Relaxed point defects in SbScMg2N4 (C2/c)

Each is one defect in a periodic cell, named by the atoms that it adds and removes. Nearby atoms may have rearranged, and its site needn't be the most stable one. Unless it was free, the lattice is the bulk crystal's, which may come from another functional.

Zn in place of one Sc atom (Mg32N64Sb16Sc15Zn, charge +1), loosely relaxed in r2SCAN+rVV10:
128
Lattice="4.375 0 -9.0197 8.7505 -8.7501 -0.0047 -8.7505 -8.7501 0.0047" pbc="T T T"
Zn 6.707 -10.161 -8.141
N 2.138 -11.998 -8.003
N -2.201 -7.607 -8.015
N 2.205 -3.243 -8.001
Mg 4.366 -16.398 -7.862
Sc 2.232 -14.247 -7.884
N 4.417 -14.225 -7.851
Sb 6.537 -14.227 -7.917
N 6.574 -12.154 -7.945
Mg -0.023 -12.024 -7.853
Mg 4.388 -12.026 -7.934
Mg 8.76 -12.035 -7.863
Sc -2.157 -9.866 -7.872
N 4.178 -9.859 -7.852
N 8.904 -9.864 -7.884
Sb 2.116 -9.823 -7.906
Sb 10.944 -9.822 -7.905
Mg -0.001 -7.662 -7.933
N 2.161 -7.688 -7.941
Mg 4.362 -7.673 -7.861
Mg 8.724 -7.708 -7.88
N 10.95 -7.694 -7.941
Sc 2.203 -5.515 -7.896
Mg 4.376 -3.29 -7.908
N 6.553 -3.311 -7.926
N 0.02 -9.838 -7.844
N -0.057 -5.489 -7.779
N 4.431 -5.485 -7.817
Sb 6.522 -5.369 -7.788
N 4.317 -1.1 -7.775
N 8.646 -5.507 -7.745
N 6.518 -7.912 -7.607
N 6.539 -9.204 -6.469
Mg 6.578 -12.164 -5.751
Sb 4.39 -9.722 -5.771
N -2.125 -5.522 -5.751
Mg 2.209 -16.387 -5.667
N 2.172 -14.19 -5.683
N -2.237 -9.835 -5.67
N 2.247 -9.837 -5.734
Sc 8.733 -9.808 -5.749
Mg 2.173 -7.642 -5.686
N 2.117 -5.444 -5.678
N 6.623 -5.392 -5.673
N 2.24 -1.091 -5.739
Sc 4.357 -14.28 -5.647
Sb 0.058 -14.164 -5.603
N 0.012 -12.06 -5.58
Mg -2.181 -11.991 -5.608
Mg 2.207 -12.013 -5.621
N 4.489 -11.896 -5.58
Sc -0.027 -9.874 -5.624
Sb -4.351 -9.818 -5.615
N -4.372 -7.702 -5.583
Mg -2.188 -7.678 -5.579
N 4.312 -7.631 -5.55
Sb 0.016 -5.459 -5.636
Sc 4.295 -5.478 -5.612
N -0.055 -3.29 -5.609
Mg 2.162 -3.273 -5.614
N 0.013 -7.602 -5.512
Mg 6.551 -7.466 -5.473
N 8.792 -7.549 -5.5
N 4.368 -3.209 -5.518
N 4.453 -9.876 -3.592
N -0.001 -14.263 -3.468
N 4.395 -14.158 -3.453
N -4.402 -9.904 -3.479
N 8.7 -9.785 -3.495
N -0.013 -5.536 -3.487
Mg 2.215 -14.2 -3.418
Sc 0.04 -11.983 -3.368
N 2.266 -12.024 -3.36
Sb 4.381 -12.027 -3.422
Mg 2.199 -9.86 -3.405
Mg -2.188 -9.841 -3.377
N 0.004 -9.802 -3.418
Sb -0.037 -7.696 -3.367
Sb 8.731 -7.67 -3.386
Sc -4.341 -7.626 -3.374
Sc 4.381 -7.614 -3.372
Mg 2.168 -5.466 -3.449
N 4.343 -5.423 -3.401
Sb 4.328 -3.307 -3.367
Sc 0.006 -3.223 -3.409
Mg 2.161 -1.101 -3.384
N 2.129 -16.405 -3.276
N -2.262 -12.023 -3.257
N 6.513 -12.005 -3.301
N -2.145 -7.668 -3.321
N 6.601 -7.652 -3.333
Mg -2.19 -5.487 -3.336
Mg 6.544 -5.45 -3.317
N 2.209 -3.296 -3.324
Mg 6.57 -9.805 -3.178
N 2.117 -7.656 -3.237
N 4.46 -12.016 -1.262
N 0.064 -16.405 -1.242
N -4.342 -12.043 -1.222
N -0.041 -12.043 -1.172
N -4.423 -7.664 -1.178
N 0.065 -7.674 -1.199
Mg -4.357 -5.473 -1.181
N -0.033 -3.298 -1.177
N -2.202 -14.178 -1.075
Mg -0.003 -14.21 -1.103
Sb -2.173 -12.058 -1.116
Sc 2.17 -12.029 -1.143
Mg 0.006 -9.87 -1.103
N -6.578 -9.813 -1.084
Mg -4.397 -9.844 -1.111
N 2.212 -9.833 -1.115
Sb 2.209 -7.763 -1.136
Sb -6.533 -7.69 -1.141
N 4.313 -7.687 -1.136
Sc -2.228 -7.643 -1.117
Sc 6.53 -7.596 -1.097
Mg 0.002 -5.483 -1.065
Mg 4.362 -5.494 -1.12
N -2.18 -5.431 -1.081
Sb -2.145 -3.327 -1.116
Sc 2.137 -3.221 -1.124
Mg 0.02 -1.1 -1.145
N 2.207 -14.292 -1.039
N -2.214 -9.913 -1.037
N 6.611 -9.908 -1.036
Mg 4.395 -9.85 -1.029
N 2.193 -5.654 -0.858

Zn in place of one Sc atom (Mg64N128Sb32Sc31Zn, charge -1), relaxed in r2SCAN+rVV10:
256
Lattice="-4.375 8.7501 9.0197 4.375 8.7501 -9.0197 -17.5011 0 0.0094" pbc="T T T"
Sb -6.589 7.681 -7.89
Sb 2.157 7.681 -7.89
N 2.181 9.796 -7.938
Mg -4.388 9.851 -7.859
N -13.191 7.65 -7.771
N -8.708 7.662 -7.84
N -4.437 7.65 -7.777
N 0.039 7.663 -7.842
Mg -13.142 9.849 -7.85
N -6.502 7.65 -5.744
N -10.985 7.662 -5.675
N -2.234 7.663 -5.678
N 2.244 7.65 -5.747
Mg -6.555 9.852 -5.666
Mg 2.194 9.851 -5.664
N -8.752 5.426 -5.584
N -0.002 5.427 -5.581
Mg -6.57 5.463 -5.602
Mg 2.18 5.465 -5.595
Sc -8.787 7.625 -5.631
Sc -0.034 7.623 -5.629
Sb -13.105 7.681 -5.624
Sb -4.351 7.683 -5.633
N -13.131 9.795 -5.578
Mg -10.947 9.834 -5.591
N -4.377 9.799 -5.586
Mg -2.194 9.837 -5.597
Sc -13.157 11.997 -5.63
Sc -4.413 12 -5.635
N -13.119 5.532 -5.513
N -4.364 5.531 -5.521
N -8.738 9.901 -5.521
N 0.009 9.902 -5.518
N -13.142 7.601 -3.482
N -4.39 7.599 -3.489
N -8.764 11.975 -3.491
N -0.016 11.973 -3.489
Mg -15.31 3.298 -3.386
N -13.129 3.332 -3.42
Mg -10.953 3.275 -3.354
N -4.378 3.329 -3.426
Sb -4.401 5.447 -3.376
Sb -13.161 5.451 -3.363
Sc -8.723 5.503 -3.378
Sc 0.046 5.511 -3.36
Mg -10.938 7.666 -3.395
N -8.75 7.703 -3.425
Mg -2.181 7.665 -3.398
N 0.002 7.705 -3.418
Sb -8.779 9.822 -3.378
Sb -0.023 9.819 -3.367
Sc -13.1 9.877 -3.363
Sc -4.343 9.88 -3.377
Mg -15.31 12.037 -3.394
Mg -10.95 12.028 -3.354
Mg -6.564 12.043 -3.414
N -13.128 12.08 -3.421
N -4.378 12.078 -3.426
Sb -13.15 14.2 -3.387
Sb -4.405 14.196 -3.38
Mg -2.197 3.279 -3.345
N -15.271 5.474 -3.31
N -11.004 5.478 -3.262
N -6.521 5.465 -3.333
N -2.25 5.478 -3.265
Mg -15.323 7.653 -3.323
Mg -6.575 7.651 -3.349
N -10.895 9.84 -3.326
N -2.145 9.841 -3.33
N -6.626 9.853 -3.269
Mg -2.2 12.026 -3.346
N -15.271 14.217 -3.33
N -11.001 14.23 -3.269
N -6.522 14.217 -3.337
N -2.253 14.228 -3.271
N -15.377 9.847 -3.246
Mg -13.123 3.277 -1.152
Mg -4.368 3.275 -1.155
N -13.065 5.482 -1.221
N -8.793 5.463 -1.172
N -4.318 5.477 -1.234
N -0.047 5.472 -1.16
Mg -8.74 7.651 -1.159
N -13.166 9.846 -1.161
N -4.425 9.843 -1.171
N -8.687 9.855 -1.234
N 0.052 9.857 -1.226
Mg -13.118 12.027 -1.153
Mg -4.368 12.029 -1.155
N -13.067 14.231 -1.236
N -8.797 14.219 -1.176
N -4.318 14.23 -1.236
N -0.048 14.219 -1.174
Sc -10.975 1.129 -1.128
Sc -2.221 1.132 -1.126
N -10.94 3.328 -1.08
Mg -8.758 3.286 -1.096
N -2.19 3.329 -1.08
Mg 0 3.294 -1.088
Sb -10.914 5.448 -1.118
Sb -2.163 5.45 -1.119
Sc -6.598 5.502 -1.125
Sc -15.344 5.557 -1.055
N -6.565 7.704 -1.079
Mg -4.384 7.665 -1.094
Mg 0.02 7.659 -1.099
Sb -15.29 9.817 -1.084
Sb -6.539 9.824 -1.125
Sc -10.975 9.877 -1.118
Sc -2.22 9.878 -1.118
Mg -8.758 12.044 -1.096
Mg -0.007 12.042 -1.091
N -10.938 12.083 -1.078
N -2.193 12.082 -1.079
Sb -10.915 14.198 -1.127
Sb -2.166 14.198 -1.126
Sc -15.346 14.253 -1.124
Sc -6.603 14.257 -1.13
Mg -13.131 16.415 -1.096
Mg -4.385 16.416 -1.097
N -15.304 3.211 -1.013
N -6.553 3.221 -1.015
N -10.913 7.599 -1.018
N -2.187 7.601 -1.018
N -15.311 7.721 -1.033
Mg -13.138 7.672 -1.032
N -15.304 11.984 -1.02
N -6.553 11.976 -1.014
N -10.927 16.349 -1.013
N -2.18 16.349 -1.016
N -15.328 1.148 1.025
N -6.578 1.152 1.017
N -10.938 5.52 1.021
N -2.216 5.522 1.02
N -15.326 9.95 1.027
N -6.577 9.907 1.02
N -10.949 14.284 1.02
N -2.207 14.284 1.017
N -10.937 1.045 1.083
Mg -13.12 1.084 1.099
Mg -4.374 1.087 1.098
Sb -15.342 3.294 1.131
Sc -10.915 3.253 1.13
Sb -6.591 3.303 1.13
Sc -2.152 3.253 1.131
N -15.315 5.368 1.098
N -6.565 5.423 1.084
Mg -17.48 5.477 1.113
Mg -8.746 5.459 1.098
Zn -15.253 7.605 1.135
Sc -6.534 7.624 1.13
Sb -10.954 7.682 1.135
Sb -2.224 7.683 1.133
Mg -13.137 9.821 1.102
N -10.927 9.809 1.084
Mg -4.376 9.844 1.1
N -2.201 9.808 1.084
Sc -10.913 11.995 1.129
Sc -2.154 11.997 1.131
Sb -15.342 12.066 1.132
Sb -6.591 12.061 1.132
Mg -17.503 14.217 1.106
N -15.316 14.18 1.089
Mg -8.748 14.215 1.096
N -6.565 14.178 1.083
Sc -15.283 16.375 1.135
Sc -6.532 16.374 1.131
N -17.468 3.274 1.186
N -13.181 3.26 1.244
N -8.706 3.283 1.177
N -4.444 3.27 1.241
Mg -13.152 5.49 1.161
Mg -4.39 5.473 1.162
N -17.61 7.65 1.245
N -13.028 7.661 1.17
N -8.808 7.651 1.239
N -4.339 7.663 1.176
Mg -17.497 9.837 1.166
Mg -8.76 9.857 1.162
N -17.467 12.05 1.184
N -13.181 12.038 1.242
N -8.705 12.042 1.178
N -4.443 12.031 1.242
Mg -13.135 14.23 1.164
Mg -4.389 14.23 1.164
N -15.255 3.259 3.285
N -10.984 3.287 3.34
N -6.503 3.272 3.276
N -2.237 3.283 3.339
Mg -15.314 5.482 3.298
Sc -13.213 7.624 3.324
N -15.375 7.658 3.303
N -10.866 7.652 3.28
N -6.61 7.663 3.338
N -2.139 7.652 3.284
Mg -10.934 9.848 3.348
N -15.255 12.035 3.283
N -10.985 12.038 3.341
N -6.503 12.029 3.277
N -2.237 12.042 3.34
Sb -13.106 3.306 3.383
Sb -4.352 3.303 3.387
N -13.132 5.422 3.423
N -4.38 5.422 3.431
Mg -10.949 5.469 3.41
Mg -6.555 5.475 3.354
Mg -2.194 5.462 3.412
Sc -4.406 7.624 3.386
Sb -17.471 7.681 3.356
Sb -8.727 7.683 3.387
N -17.506 9.805 3.43
Mg -15.327 9.827 3.366
N -8.749 9.803 3.432
Mg -6.569 9.841 3.418
Mg -2.18 9.855 3.352
Sc -17.535 12.001 3.389
Sc -8.787 12 3.385
Sb -13.106 12.056 3.382
Sb -4.351 12.061 3.389
Mg -15.309 14.23 3.363
Mg -6.553 14.229 3.36
N -17.496 5.522 3.492
N -8.738 5.528 3.496
N -13.12 9.904 3.486
N -4.368 9.907 3.495
N -17.509 7.598 5.517
N -8.763 7.599 5.532
N -13.141 11.971 5.527
N -4.39 11.976 5.532
Sc -13.102 5.517 5.623
Sc -4.343 5.503 5.639
Mg -15.313 7.664 5.594
N -13.135 7.704 5.578
Mg -10.958 7.652 5.65
Mg -6.56 7.666 5.608
N -4.38 7.704 5.593
Sb -13.159 9.814 5.628
Sb -4.402 9.823 5.639
Sc -17.467 9.875 5.633
Sc -8.72 9.88 5.639
Mg -10.938 12.038 5.606
Mg -19.696 7.651 5.663
N -15.273 9.837 5.681
N -6.522 9.842 5.686
N -11.004 9.852 5.746
N -19.753 9.851 5.752
N -17.544 9.837 7.846
N -8.799 9.841 7.846
N -4.318 9.85 7.782
N -13.067 9.851 7.778
N -19.689 7.705 7.943
Mg -13.119 7.652 7.854
N -10.943 7.704 7.938
Mg -4.367 7.651 7.86
Sb -19.663 9.821 7.896
Sb -10.918 9.82 7.89
